Relaxed structures from a DFT study of these cases:
- dichlorobis(cyclopentadienyl)hafnium adsorbed on a full inhibitor layer of (dimethylamino)trimethylsilane (bound by SiMe3(NMe2) → SiC5H14N* + ½ H2; 1.9 per nm²) on bare Ru(0001)
- the reaction HfCp2Cl2 → C10H9Cl2Hf* + H* (by C-H scission; HfCp2Cl2 = dichlorobis(cyclopentadienyl)hafnium) at a full inhibitor layer of (dimethylamino)trimethylsilane (bound by SiMe3(NMe2) → SiC5H14N* + ½ H2; 1.9 per nm²) on bare Ru(0001)
- the reaction HfCp2Cl2 → Hf(C5H5)2Cl* + Cl* (HfCp2Cl2 = dichlorobis(cyclopentadienyl)hafnium) at a full inhibitor layer of (dimethylamino)trimethylsilane (bound by SiMe3(NMe2) → SiC5H14N* + ½ H2; 1.9 per nm²) on bare Ru(0001)
- the reaction [C5H14NSi]* + HfCp2Cl2 → Cl* + [C5H14NSi]Hf(C5H5)2Cl* (HfCp2Cl2 = dichlorobis(cyclopentadienyl)hafnium) at a full inhibitor layer of (dimethylamino)trimethylsilane (bound by SiMe3(NMe2) → SiC5H14N* + ½ H2; 1.9 per nm²) on bare Ru(0001)
- dichlorobis(cyclopentadienyl)hafnium adsorbed on a full inhibitor layer of (dimethylamino)trimethylsilane (bound by SiMe3(NMe2) → SiC5H14N* + ½ H2; 1.9 per nm²), less one molecule per cell, on bare Ru(0001)
- the reaction HfCp2Cl2 → Hf(C5H5)2Cl* + Cl* (HfCp2Cl2 = dichlorobis(cyclopentadienyl)hafnium) at a full inhibitor layer of (dimethylamino)trimethylsilane (bound by SiMe3(NMe2) → SiC5H14N* + ½ H2; 1.9 per nm²), less one molecule per cell, on bare Ru(0001)

They can include metastable forms and reference structures, such as a clean host or a free molecule. Learned potentials proposed many of the starting structures, and made any amorphous part.

A slab (C25Cl2H52HfN3Ru100Si3), relaxed in r2SCAN+rVV10 with the first 50 atoms held:
186
Lattice="13.485 0 0 -6.7425 11.6784 0 0 0 30" pbc="T T F"
Ru 0 1.557 6
Ru 2.697 1.557 6
Ru 5.394 1.557 6
Ru 8.091 1.557 6
Ru 10.788 1.557 6
Ru -1.349 3.893 6
Ru 1.348 3.893 6
Ru 4.045 3.893 6
Ru 6.742 3.893 6
Ru 9.439 3.893 6
Ru -2.697 6.229 6
Ru 0 6.229 6
Ru 2.697 6.229 6
Ru 5.394 6.229 6
Ru 8.091 6.229 6
Ru -4.046 8.564 6
Ru -1.349 8.564 6
Ru 1.348 8.564 6
Ru 4.045 8.564 6
Ru 6.742 8.564 6
Ru -5.394 10.9 6
Ru -2.697 10.9 6
Ru 0 10.9 6
Ru 2.697 10.9 6
Ru 5.394 10.9 6
Ru 1.348 0.779 8.126
Ru 4.045 0.779 8.126
Ru 6.742 0.779 8.126
Ru 9.439 0.779 8.126
Ru 12.136 0.779 8.126
Ru 0 3.114 8.126
Ru 2.697 3.114 8.126
Ru 5.394 3.114 8.126
Ru 8.091 3.114 8.126
Ru 10.788 3.114 8.126
Ru -1.349 5.45 8.126
Ru 1.348 5.45 8.126
Ru 4.045 5.45 8.126
Ru 6.742 5.45 8.126
Ru 9.439 5.45 8.126
Ru -2.697 7.786 8.126
Ru 0 7.786 8.126
Ru 2.697 7.786 8.126
Ru 5.394 7.786 8.126
Ru 8.091 7.786 8.126
Ru -4.046 10.121 8.126
Ru -1.349 10.121 8.126
Ru 1.348 10.121 8.126
Ru 4.045 10.121 8.126
Ru 6.742 10.121 8.126
Ru -0.003 1.574 10.218
Ru 8.096 1.559 10.249
Ru 1.35 3.897 10.247
Ru 4.058 3.886 10.243
Ru 6.751 3.888 10.241
Ru -2.7 6.227 10.248
Ru 0.002 6.223 10.246
Ru 5.39 6.224 10.242
Ru -1.351 8.56 10.227
Ru 1.341 8.567 10.248
Ru 4.043 8.568 10.237
Ru 5.38 10.899 10.248
Ru 2.702 1.563 10.259
Ru 5.408 1.564 10.257
Ru 10.78 1.564 10.261
Ru -1.357 3.892 10.253
Ru 9.443 3.897 10.255
Ru 2.696 6.222 10.253
Ru 8.088 6.243 10.263
Ru -4.054 8.562 10.255
Ru 6.746 8.564 10.253
Ru -5.391 10.894 10.255
Ru -2.698 10.872 10.26
Ru 0.006 10.885 10.26
Ru 2.682 10.898 10.261
Ru 4.048 0.746 12.262
Ru 6.76 0.74 12.348
Ru 1.319 0.799 12.28
Ru 9.448 0.764 12.293
Ru 12.152 0.777 12.287
Ru -0.005 3.107 12.324
Ru 2.706 3.118 12.343
Ru 8.087 3.146 12.303
Ru -1.348 5.481 12.292
Ru 1.318 5.462 12.275
Ru 4.03 5.458 12.331
Ru 6.765 5.457 12.275
Ru 9.427 5.457 12.282
Ru -2.673 7.78 12.28
Ru -0.028 7.756 12.271
Ru 2.718 7.774 12.275
Ru 5.363 7.802 12.273
Ru 4.054 10.115 12.278
Ru 6.703 10.117 12.284
Ru -1.322 10.153 12.347
Ru 10.754 3.129 12.391
Ru 5.388 3.153 12.405
Ru 8.056 7.8 12.395
Ru 1.378 10.049 12.407
Ru -4.066 10.14 12.357
H 6.748 2.359 13.326
C -0.142 1.835 14.054
C 4.273 3.656 14.066
H 12.584 0.989 14.187
C -0.98 11.286 14.164
H 6.602 0.379 14.272
H 0.783 1.403 14.488
C -4.131 10.435 14.486
H 4.896 0.124 14.608
H 3.19 1.758 14.648
H 4.795 5.791 14.649
H 5.832 10.367 14.555
H 9.125 1.709 14.665
C 3.221 2.838 14.663
N 10.781 2.978 14.731
C 4.129 4.945 14.749
H -1.128 5.483 14.719
H 8.926 6.062 14.696
H 1.078 7.54 14.717
N 7.917 7.862 14.722
H 2.778 8.066 14.658
H 10.687 0.866 14.772
H 5.807 7.695 14.77
N 1.384 9.648 14.771
H -3.15 10.109 14.84
H -4.211 11.494 14.772
H 6.711 6.158 14.894
H -3.499 7.462 14.899
H -1.304 7.818 14.857
H 3.345 10.407 14.862
H 8.987 4.019 15.033
C 10.124 1.73 15.123
H 10.456 5.012 15.115
H 0.502 5.052 15.145
C 1.787 8.275 15.103
Si -0.973 3.037 15.223
C 9.029 7.027 15.188
C 6.694 7.211 15.201
H 2.061 11.56 15.276
C 10.023 4.055 15.378
C -0.536 4.851 15.395
Si -5.409 9.526 15.423
Si -0.278 10.056 15.382
C 2.386 10.532 15.379
C 6.379 10.293 15.507
C 2.448 3.63 15.575
C 2.968 4.926 15.579
C -1.183 8.464 15.731
H 6.491 11.305 15.906
Cl 6.747 2.734 16.048
H 2.571 5.769 16.124
H -2.172 8.709 16.122
H 9.994 1.665 16.213
H 1.62 3.274 16.166
H 1.882 8.15 16.196
H 5.745 9.732 16.2
H 9.005 6.878 16.279
H 6.631 7.251 16.299
H -0.733 5.189 16.42
H 2.522 10.309 16.447
H 10.025 3.938 16.473
H -0.657 7.909 16.513
Hf 4.592 3.496 16.729
H 12.227 1.299 17.016
C -0.88 2.322 16.971
H 7.114 0.132 17.077
C -0.104 10.829 17.082
C -4.926 9.343 17.236
H 0.151 2.29 17.336
H 4.623 6.598 17.287
H -3.918 8.954 17.39
Cl 3.674 1.386 17.463
H -1.106 10.961 17.498
H -1.454 2.924 17.682
H 6.954 5.327 17.68
H -4.951 10.344 17.678
H 7.865 8.719 17.808
H 0.45 10.172 17.762
C 4.771 5.704 17.876
C 5.998 5.048 18.096
C 3.757 4.974 18.553
H 2.705 5.217 18.579
C 5.751 3.914 18.909
H 6.483 3.183 19.213
C 4.372 3.882 19.203
H 3.866 3.122 19.775

A slab (C25Cl2H52HfN3Ru100Si3), relaxed in r2SCAN+rVV10 with the first 50 atoms held:
186
Lattice="13.485 0 0 -6.7425 11.6784 0 0 0 30" pbc="T T F"
Ru 0 1.557 6
Ru 2.697 1.557 6
Ru 5.394 1.557 6
Ru 8.091 1.557 6
Ru 10.788 1.557 6
Ru -1.349 3.893 6
Ru 1.348 3.893 6
Ru 4.045 3.893 6
Ru 6.742 3.893 6
Ru 9.439 3.893 6
Ru -2.697 6.229 6
Ru 0 6.229 6
Ru 2.697 6.229 6
Ru 5.394 6.229 6
Ru 8.091 6.229 6
Ru -4.046 8.564 6
Ru -1.349 8.564 6
Ru 1.348 8.564 6
Ru 4.045 8.564 6
Ru 6.742 8.564 6
Ru -5.394 10.9 6
Ru -2.697 10.9 6
Ru 0 10.9 6
Ru 2.697 10.9 6
Ru 5.394 10.9 6
Ru 1.348 0.779 8.126
Ru 4.045 0.779 8.126
Ru 6.742 0.779 8.126
Ru 9.439 0.779 8.126
Ru 12.136 0.779 8.126
Ru 0 3.114 8.126
Ru 2.697 3.114 8.126
Ru 5.394 3.114 8.126
Ru 8.091 3.114 8.126
Ru 10.788 3.114 8.126
Ru -1.349 5.45 8.126
Ru 1.348 5.45 8.126
Ru 4.045 5.45 8.126
Ru 6.742 5.45 8.126
Ru 9.439 5.45 8.126
Ru -2.697 7.786 8.126
Ru 0 7.786 8.126
Ru 2.697 7.786 8.126
Ru 5.394 7.786 8.126
Ru 8.091 7.786 8.126
Ru -4.046 10.121 8.126
Ru -1.349 10.121 8.126
Ru 1.348 10.121 8.126
Ru 4.045 10.121 8.126
Ru 6.742 10.121 8.126
Ru -0.004 1.573 10.233
Ru 5.407 1.565 10.241
Ru 8.097 1.552 10.24
Ru 1.348 3.904 10.238
Ru 6.742 3.885 10.24
Ru -2.699 6.228 10.24
Ru 5.385 6.24 10.239
Ru -1.35 8.556 10.223
Ru 4.045 8.572 10.24
Ru -5.403 10.896 10.217
Ru -2.679 10.876 10.25
Ru 2.697 1.565 10.256
Ru 10.783 1.567 10.272
Ru -1.359 3.889 10.259
Ru 4.062 3.885 10.25
Ru 9.438 3.891 10.269
Ru 0.005 6.224 10.25
Ru 2.694 6.227 10.253
Ru 8.09 6.241 10.265
Ru -4.053 8.555 10.252
Ru 1.341 8.569 10.253
Ru 6.74 8.566 10.253
Ru 0.006 10.883 10.262
Ru 2.685 10.902 10.27
Ru 5.384 10.902 10.261
Ru 4.063 0.748 12.259
Ru 1.346 0.752 12.268
Ru 6.74 0.77 12.318
Ru 9.44 0.776 12.295
Ru 12.154 0.798 12.319
Ru -0.013 3.105 12.33
Ru 2.69 3.119 12.323
Ru 8.052 3.1 12.3
Ru -1.344 5.472 12.293
Ru 1.316 5.467 12.281
Ru 4.037 5.461 12.324
Ru 6.742 5.464 12.28
Ru 9.443 5.475 12.294
Ru -2.679 7.78 12.28
Ru -0.031 7.762 12.275
Ru 2.717 7.78 12.278
Ru 5.375 7.806 12.283
Ru -4.051 10.122 12.284
Ru 4.065 10.119 12.29
Ru 6.765 10.134 12.341
Ru 5.377 3.122 12.37
Ru 10.735 3.147 12.402
Ru 8.055 7.781 12.404
Ru -1.332 10.148 12.352
Ru 1.372 10.065 12.398
H 8.058 4.678 13.32
C 4.262 3.636 14.031
C -5.423 10.706 14.017
C -1.083 11.358 14.135
H 6.415 0.544 14.236
C -0.287 2.103 14.2
H -4.308 10.409 14.15
H 12.565 1.158 14.286
H 1.322 0.053 14.433
H 4.748 0.125 14.583
H 0.676 1.805 14.624
H 3.036 1.826 14.634
C 3.136 2.902 14.616
H 4.942 5.718 14.626
H 2.748 8.184 14.629
H 9.006 1.835 14.708
C 4.182 4.951 14.683
H -1.239 5.668 14.685
H -3.61 6.943 14.697
H 1.052 7.657 14.748
N 1.35 9.764 14.73
H 3.284 10.593 14.732
N 10.609 3.165 14.788
N 8.012 7.928 14.781
H 10.596 1.061 14.876
H -3.514 8.669 14.935
H 4.987 9.052 14.95
H 10.133 5.2 15.001
H 7.523 5.886 15.074
H 6.163 7.013 15.135
H -1.379 7.939 15.07
C 1.769 8.403 15.095
H 8.723 0.019 15.183
C 9.987 1.905 15.196
H 8.765 4.095 15.176
C -4.078 7.782 15.216
Si -1.175 3.252 15.336
Si 7.416 9.551 15.317
C 2.348 10.684 15.289
C 9.818 4.243 15.402
H 0.314 5.259 15.365
C 7.206 6.875 15.414
Si -0.295 10.197 15.378
C 2.39 3.772 15.485
C 2.997 5.029 15.478
C -0.752 5.067 15.467
C 5.599 9.527 15.72
H 5.266 10.566 15.804
C -1.14 8.619 15.887
Cl 6.651 2.748 15.966
H 2.647 5.909 15.997
H 1.519 3.486 16.052
H 1.896 8.312 16.187
H 9.831 1.857 16.284
H -4.003 7.631 16.302
H -1.093 5.457 16.433
H -2.053 8.874 16.427
H 2.537 10.478 16.352
H 9.938 4.244 16.497
H 7.296 6.926 16.51
H -0.492 8.1 16.599
Hf 4.503 3.502 16.67
H 5.428 9.047 16.689
H -4.177 10.152 16.878
H 7.228 0.317 16.986
C -5.252 9.975 16.957
C -0.045 11.046 17.035
H 12.194 1.495 17.125
C -1.076 2.566 17.093
H 4.834 6.572 17.257
H -5.696 10.903 17.331
Cl 3.543 1.393 17.359
H -0.064 2.696 17.491
H -1.031 11.252 17.461
H 8.066 9.207 17.719
H 0.483 10.384 17.729
H -1.757 3.069 17.785
H 6.972 5.054 17.831
C 4.834 5.668 17.849
C 5.961 4.882 18.166
C 3.695 5.056 18.444
H 2.679 5.416 18.394
C 5.526 3.778 18.936
C 4.131 3.9 19.123
H 6.146 2.968 19.289
H 3.501 3.201 19.648

A slab (C15H42N3Ru100Si3), relaxed in r2SCAN+rVV10 with the first 50 atoms held:
163
Lattice="13.485 0 0 -6.7425 11.6784 0 0 0 25" pbc="T T F"
Ru 0 1.557 6
Ru 2.697 1.557 6
Ru 5.394 1.557 6
Ru 8.091 1.557 6
Ru 10.788 1.557 6
Ru -1.349 3.893 6
Ru 1.348 3.893 6
Ru 4.045 3.893 6
Ru 6.742 3.893 6
Ru 9.439 3.893 6
Ru -2.697 6.229 6
Ru 0 6.229 6
Ru 2.697 6.229 6
Ru 5.394 6.229 6
Ru 8.091 6.229 6
Ru -4.046 8.564 6
Ru -1.349 8.564 6
Ru 1.348 8.564 6
Ru 4.045 8.564 6
Ru 6.742 8.564 6
Ru -5.394 10.9 6
Ru -2.697 10.9 6
Ru 0 10.9 6
Ru 2.697 10.9 6
Ru 5.394 10.9 6
Ru 1.348 0.779 8.126
Ru 4.045 0.779 8.126
Ru 6.742 0.779 8.126
Ru 9.439 0.779 8.126
Ru 12.136 0.779 8.126
Ru 0 3.114 8.126
Ru 2.697 3.114 8.126
Ru 5.394 3.114 8.126
Ru 8.091 3.114 8.126
Ru 10.788 3.114 8.126
Ru -1.349 5.45 8.126
Ru 1.348 5.45 8.126
Ru 4.045 5.45 8.126
Ru 6.742 5.45 8.126
Ru 9.439 5.45 8.126
Ru -2.697 7.786 8.126
Ru 0 7.786 8.126
Ru 2.697 7.786 8.126
Ru 5.394 7.786 8.126
Ru 8.091 7.786 8.126
Ru -4.046 10.121 8.126
Ru -1.349 10.121 8.126
Ru 1.348 10.121 8.126
Ru 4.045 10.121 8.126
Ru 6.742 10.121 8.126
Ru -0.003 1.569 10.216
Ru 5.393 1.563 10.25
Ru 8.101 1.56 10.244
Ru -1.355 3.895 10.248
Ru 1.352 3.904 10.237
Ru 4.049 3.893 10.249
Ru -2.701 6.227 10.244
Ru 0.004 6.229 10.247
Ru 2.698 6.229 10.25
Ru 5.393 6.233 10.243
Ru -1.351 8.56 10.229
Ru 4.041 8.569 10.247
Ru -5.402 10.899 10.243
Ru 5.385 10.897 10.249
Ru 2.704 1.56 10.255
Ru 10.784 1.566 10.275
Ru 6.742 3.888 10.258
Ru 9.443 3.89 10.27
Ru 8.094 6.23 10.258
Ru -4.056 8.56 10.262
Ru 1.341 8.571 10.252
Ru 6.744 8.565 10.254
Ru -2.688 10.884 10.257
Ru 0.004 10.884 10.254
Ru 2.683 10.899 10.268
Ru 1.351 0.818 12.285
Ru 4.053 0.78 12.305
Ru 6.737 0.79 12.309
Ru 9.441 0.781 12.295
Ru 12.148 0.777 12.312
Ru 0.008 3.12 12.315
Ru 2.73 3.146 12.293
Ru 5.38 3.145 12.305
Ru 8.079 3.115 12.296
Ru 4.041 5.45 12.302
Ru 6.731 5.414 12.287
Ru 9.45 5.442 12.282
Ru -1.342 5.484 12.283
Ru 1.359 5.451 12.288
Ru -2.671 7.782 12.284
Ru -0.029 7.762 12.283
Ru 2.713 7.765 12.289
Ru 5.352 7.792 12.286
Ru -4.079 10.126 12.319
Ru 4.063 10.122 12.286
Ru -1.343 10.157 12.342
Ru 10.783 3.147 12.415
Ru 8.047 7.733 12.385
Ru 1.364 10.078 12.399
Ru 6.78 10.117 12.355
C -0.095 1.806 14.014
C -1.172 11.484 14.043
H 6.342 0.669 14.172
H 12.658 0.927 14.184
H -4.403 10.082 14.243
C -5.516 10.365 14.171
H 0.882 1.434 14.388
H 4.646 0.271 14.464
H -3.716 6.628 14.603
H -5.538 11.357 14.629
H 7.466 5.493 14.725
N 7.893 7.568 14.727
N 1.262 9.905 14.734
N 10.987 3.191 14.822
H -0.11 5.352 14.84
H 0.945 7.803 14.84
H 2.64 8.305 14.752
H 4.868 8.727 14.8
H 3.221 10.668 14.78
H 9.134 2.221 14.939
H 6.05 6.538 14.908
H 8.683 0.184 15.011
H 10.541 1.146 14.977
H -2.425 5.278 15.041
H -3.652 8.327 14.993
H 9.433 4.57 15.07
H -1.419 8.071 15.106
C 7.097 6.418 15.191
C -4.204 7.41 15.184
C 1.658 8.555 15.179
C 10.149 2.098 15.332
Si -0.767 2.969 15.29
Si -0.4 10.357 15.32
C 2.255 10.852 15.259
C 10.469 4.436 15.394
Si 7.281 9.136 15.36
H 1.182 4.411 15.56
C 0.102 4.59 15.595
C 5.446 9.089 15.656
C -1.282 8.82 15.889
H 5.113 10.111 15.862
H 7.169 6.303 16.283
H 9.338 7.167 16.255
H 1.747 8.509 16.275
H -2.261 9.107 16.278
H 2.37 10.76 16.349
H 10.109 2.093 16.43
H 10.49 4.413 16.496
H 5.214 8.477 16.533
H -0.151 4.981 16.587
H 7.011 0.662 16.73
H -0.727 8.372 16.719
H 12.368 1.063 16.901
C -0.215 11.375 16.894
C -0.719 2.079 16.952
C 8.002 9.432 17.077
H -4.411 9.636 17.069
H 0.326 2.009 17.269
H -1.219 11.577 17.281
H 7.507 10.307 17.51
H -1.257 2.616 17.739
H 0.333 10.846 17.678
H 7.821 8.594 17.757

A slab (C25Cl2H52HfN3Ru100Si3), relaxed in r2SCAN+rVV10 with the first 50 atoms held:
186
Lattice="13.485 0 0 -6.7425 11.6784 0 0 0 30" pbc="T T F"
Ru 0 1.557 6
Ru 2.697 1.557 6
Ru 5.394 1.557 6
Ru 8.091 1.557 6
Ru 10.788 1.557 6
Ru -1.349 3.893 6
Ru 1.348 3.893 6
Ru 4.045 3.893 6
Ru 6.742 3.893 6
Ru 9.439 3.893 6
Ru -2.697 6.229 6
Ru 0 6.229 6
Ru 2.697 6.229 6
Ru 5.394 6.229 6
Ru 8.091 6.229 6
Ru -4.046 8.564 6
Ru -1.349 8.564 6
Ru 1.348 8.564 6
Ru 4.045 8.564 6
Ru 6.742 8.564 6
Ru -5.394 10.9 6
Ru -2.697 10.9 6
Ru 0 10.9 6
Ru 2.697 10.9 6
Ru 5.394 10.9 6
Ru 1.348 0.779 8.126
Ru 4.045 0.779 8.126
Ru 6.742 0.779 8.126
Ru 9.439 0.779 8.126
Ru 12.136 0.779 8.126
Ru 0 3.114 8.126
Ru 2.697 3.114 8.126
Ru 5.394 3.114 8.126
Ru 8.091 3.114 8.126
Ru 10.788 3.114 8.126
Ru -1.349 5.45 8.126
Ru 1.348 5.45 8.126
Ru 4.045 5.45 8.126
Ru 6.742 5.45 8.126
Ru 9.439 5.45 8.126
Ru -2.697 7.786 8.126
Ru 0 7.786 8.126
Ru 2.697 7.786 8.126
Ru 5.394 7.786 8.126
Ru 8.091 7.786 8.126
Ru -4.046 10.121 8.126
Ru -1.349 10.121 8.126
Ru 1.348 10.121 8.126
Ru 4.045 10.121 8.126
Ru 6.742 10.121 8.126
Ru 0.001 1.557 10.233
Ru 2.693 1.557 10.229
Ru 1.348 3.901 10.23
Ru 4.05 3.894 10.247
Ru 6.736 3.903 10.25
Ru -2.696 6.233 10.245
Ru 4.041 8.562 10.247
Ru -5.394 10.917 10.228
Ru 8.08 1.546 10.255
Ru 5.403 1.552 10.252
Ru 10.783 1.556 10.255
Ru -1.344 3.892 10.252
Ru 9.438 3.888 10.26
Ru 0.004 6.231 10.253
Ru 2.694 6.222 10.257
Ru 5.403 6.232 10.263
Ru 8.075 6.231 10.284
Ru -4.06 8.562 10.263
Ru -1.346 8.558 10.262
Ru 1.348 8.566 10.26
Ru 6.738 8.566 10.255
Ru -2.69 10.9 10.254
Ru 0.008 10.894 10.271
Ru 2.683 10.896 10.257
Ru 5.391 10.897 10.256
Ru 1.357 0.735 12.337
Ru 4.05 0.806 12.282
Ru 9.459 0.795 12.287
Ru 12.099 0.763 12.278
Ru 0.03 3.104 12.291
Ru 2.73 3.122 12.268
Ru 5.362 3.102 12.277
Ru 8.084 3.092 12.28
Ru 10.779 3.098 12.312
Ru 4.012 5.442 12.294
Ru 9.447 5.435 12.281
Ru -1.336 5.463 12.315
Ru 1.371 5.453 12.292
Ru -2.679 7.812 12.29
Ru 0.001 7.756 12.296
Ru 2.711 7.754 12.289
Ru 5.369 7.8 12.302
Ru -4.043 10.142 12.304
Ru -1.362 10.099 12.303
Ru 4.057 10.118 12.283
Ru 6.745 10.144 12.317
Ru 6.737 0.77 12.377
Ru 6.71 5.44 12.411
Ru 8.119 7.772 12.357
Ru 1.371 10.087 12.406
H 0.917 2.404 13.978
C -5.427 11.215 14.143
Cl -2.575 4.632 14.326
H 7.187 10.513 14.324
H -4.502 10.573 14.3
C 6.836 0.867 14.529
H 12.516 0.873 14.454
C 8.577 7.622 14.456
H -1.77 9.51 14.511
H 7.355 3.367 14.612
H 4.983 7.998 14.615
N 6.626 5.34 14.722
H -4.013 7.02 14.675
N 1.524 9.975 14.722
H 3.642 10.053 14.651
H 7.751 1.405 14.811
H -0.29 3.544 14.752
H 5.03 3.962 14.849
H 4.524 5.658 14.802
H 2.362 8.032 14.801
H 5.998 1.465 14.909
C 0.573 2.904 14.936
H 0.593 8.072 14.86
H -4.702 8.619 14.865
H 2.855 11.621 14.913
H 3.795 0.788 14.97
H 8.58 4.582 15.042
C 7.545 4.283 15.185
C 5.278 4.97 15.199
C 1.498 8.581 15.203
C 2.807 10.558 15.163
H 1.421 3.502 15.257
Si 7.153 6.94 15.395
Si 0.153 10.946 15.418
C 12.419 1.265 15.485
H 11.638 2.026 15.46
H -0.106 5.386 15.477
C 5.638 8.031 15.501
C -1.389 9.892 15.472
H 3.235 2.315 15.621
H 5.939 9.075 15.618
Si 1.507 0.501 15.756
C 3.217 1.238 15.789
N 0.228 1.849 15.928
H -2.192 10.485 15.92
H 12.119 0.434 16.122
H -1.227 9.016 16.108
H 7.378 4.051 16.247
H 2.948 10.425 16.246
H 5.234 4.976 16.3
H 1.545 8.538 16.302
H 5.023 7.752 16.364
C 0.022 5.365 16.549
H 3.722 1.039 16.737
H 2.223 5.124 16.799
H -4.709 10.21 17.074
H 7.04 10.451 17.115
C 1.247 5.259 17.243
C 7.664 6.631 17.188
C -5.488 10.975 17.166
C 0.56 11.239 17.24
H -2.061 5.617 17.266
H 8.601 6.072 17.253
H 8.141 0.247 17.38
H 10.521 2.077 17.434
C -1.012 5.513 17.499
H 6.428 0.022 17.71
H 7.827 7.6 17.67
H 6.907 6.099 17.773
H 0.775 10.32 17.794
Hf -0.047 3.223 17.947
H 12.355 0.201 18.119
H -5.383 11.445 18.145
C 11.221 2.129 18.254
C 12.177 1.137 18.62
C 0.975 5.386 18.634
Cl 2.135 2.465 18.651
C -0.416 5.557 18.786
C 11.31 3.171 19.199
H 10.702 4.062 19.21
H 1.703 5.342 19.428
H -0.937 5.681 19.722
C -0.637 1.575 19.772
C -1.143 2.848 20.121
H 0.171 1.062 20.267
H -0.823 3.448 20.959

A slab (C25Cl2H52HfN3Ru100Si3), relaxed in r2SCAN+rVV10 with the first 50 atoms held:
186
Lattice="13.485 0 0 -6.7425 11.6784 0 0 0 30" pbc="T T F"
Ru 0 1.557 6
Ru 2.697 1.557 6
Ru 5.394 1.557 6
Ru 8.091 1.557 6
Ru 10.788 1.557 6
Ru -1.349 3.893 6
Ru 1.348 3.893 6
Ru 4.045 3.893 6
Ru 6.742 3.893 6
Ru 9.439 3.893 6
Ru -2.697 6.229 6
Ru 0 6.229 6
Ru 2.697 6.229 6
Ru 5.394 6.229 6
Ru 8.091 6.229 6
Ru -4.046 8.564 6
Ru -1.349 8.564 6
Ru 1.348 8.564 6
Ru 4.045 8.564 6
Ru 6.742 8.564 6
Ru -5.394 10.9 6
Ru -2.697 10.9 6
Ru 0 10.9 6
Ru 2.697 10.9 6
Ru 5.394 10.9 6
Ru 1.348 0.779 8.126
Ru 4.045 0.779 8.126
Ru 6.742 0.779 8.126
Ru 9.439 0.779 8.126
Ru 12.136 0.779 8.126
Ru 0 3.114 8.126
Ru 2.697 3.114 8.126
Ru 5.394 3.114 8.126
Ru 8.091 3.114 8.126
Ru 10.788 3.114 8.126
Ru -1.349 5.45 8.126
Ru 1.348 5.45 8.126
Ru 4.045 5.45 8.126
Ru 6.742 5.45 8.126
Ru 9.439 5.45 8.126
Ru -2.697 7.786 8.126
Ru 0 7.786 8.126
Ru 2.697 7.786 8.126
Ru 5.394 7.786 8.126
Ru 8.091 7.786 8.126
Ru -4.046 10.121 8.126
Ru -1.349 10.121 8.126
Ru 1.348 10.121 8.126
Ru 4.045 10.121 8.126
Ru 6.742 10.121 8.126
Ru 0.006 1.561 10.235
Ru 5.399 1.568 10.246
Ru 8.093 1.556 10.245
Ru -1.343 3.896 10.245
Ru 1.35 3.89 10.243
Ru 9.438 3.894 10.24
Ru -2.688 6.222 10.246
Ru 2.697 6.225 10.247
Ru -1.344 8.56 10.241
Ru 4.043 8.568 10.247
Ru 6.738 8.568 10.243
Ru -5.389 10.918 10.237
Ru 2.693 1.559 10.252
Ru 10.795 1.553 10.253
Ru 4.05 3.891 10.25
Ru 6.744 3.903 10.271
Ru -0.001 6.227 10.252
Ru 5.401 6.233 10.255
Ru 8.074 6.233 10.257
Ru -4.057 8.571 10.263
Ru 1.344 8.564 10.257
Ru -2.692 10.881 10.26
Ru 0.01 10.882 10.262
Ru 2.687 10.895 10.28
Ru 5.393 10.899 10.257
Ru 4.061 0.788 12.279
Ru 6.716 0.775 12.301
Ru 9.467 0.787 12.3
Ru 12.146 0.758 12.284
Ru 0.018 3.123 12.283
Ru 2.688 3.124 12.3
Ru 5.367 3.123 12.287
Ru 8.102 3.103 12.295
Ru 10.808 3.116 12.299
Ru -1.306 5.448 12.299
Ru 1.345 5.445 12.295
Ru 4.018 5.434 12.285
Ru 9.462 5.479 12.29
Ru 8.121 7.734 12.348
Ru -2.678 7.796 12.294
Ru -0.013 7.754 12.289
Ru 2.717 7.765 12.283
Ru 5.383 7.814 12.288
Ru -4.077 10.142 12.33
Ru 4.076 10.102 12.297
Ru 6.746 10.123 12.313
Ru -1.324 10.156 12.348
Ru 1.351 0.778 12.374
Ru 6.674 5.454 12.407
Ru 1.378 10.056 12.409
C 9.113 6.836 14.077
C -1.063 11.445 14.086
H 6.436 0.643 14.191
H 9.554 5.759 14.15
C -5.295 11.302 14.193
Cl 9.491 2.414 14.315
H -4.407 10.594 14.317
H 7.304 10.651 14.406
H 4.756 0.207 14.515
H -3.555 7.433 14.531
H -0.767 2.049 14.7
H 4.336 5.345 14.71
N 6.444 5.512 14.741
H 12.268 0.341 14.799
H 5.79 3.51 14.796
H 4.931 7.016 14.763
H 0.928 7.718 14.799
H 2.649 8.14 14.75
N 1.359 9.812 14.768
H 2.411 2.993 14.893
H 0.561 3.729 14.899
H 3.387 10.377 14.864
H -1.3 8.022 15.042
H 8.993 0.027 15.124
H 7.519 3.715 15.105
C 5.109 6.007 15.137
H 3.707 1.869 15.202
C 1.671 8.425 15.171
H 6.366 8.693 15.158
C 6.54 4.144 15.292
Si 7.752 6.627 15.321
Si -0.296 10.301 15.34
C 2.434 10.654 15.334
C 12.43 1.26 15.393
H -1.994 4.277 15.385
C 2.741 2.214 15.585
Si 1.672 0.699 15.727
H 11.466 1.521 15.84
C 0.194 4.21 15.797
C -1.311 8.803 15.806
C 7.019 8.233 15.904
H -2.351 9.123 15.929
C -1.17 4.519 16.046
H 7.861 8.911 16.069
H 4.995 5.992 16.233
H 1.736 8.339 16.269
H 6.332 4.141 16.371
H 2.517 10.501 16.421
N -0.027 1.055 16.453
H 9.081 4.931 16.548
H 6.537 10.607 16.473
H 2.91 2.635 16.58
H -3.137 11.263 16.656
H 7.217 0.537 16.775
C 8.53 5.829 16.84
H 6.478 8.12 16.849
H -0.971 8.379 16.756
C 0.965 4.722 16.854
C -0.05 11.27 16.94
H 2.034 4.632 16.962
C -4.16 11.373 17.028
C 6.347 11.454 17.135
H -4.552 10.37 17.196
C -1.227 5.245 17.256
H 9.245 6.541 17.264
H 5.285 11.445 17.367
H -1.026 11.509 17.372
H 7.816 5.56 17.623
H -2.121 5.644 17.706
H 0.504 10.701 17.692
H 10.431 1.017 17.772
Hf -0.497 2.944 17.847
C 0.087 5.341 17.781
H 9.904 3.618 17.916
H 2.638 0.219 17.984
H 6.924 11.329 18.048
C 10.889 1.706 18.466
C 10.595 3.082 18.547
H 0.374 5.824 18.704
Cl 1.541 2.517 19.071
C 11.838 1.398 19.475
C 11.355 3.627 19.614
H 12.271 0.433 19.679
H -2.132 4.657 19.934
C -1.374 2.586 20.189
H -0.672 2.685 21
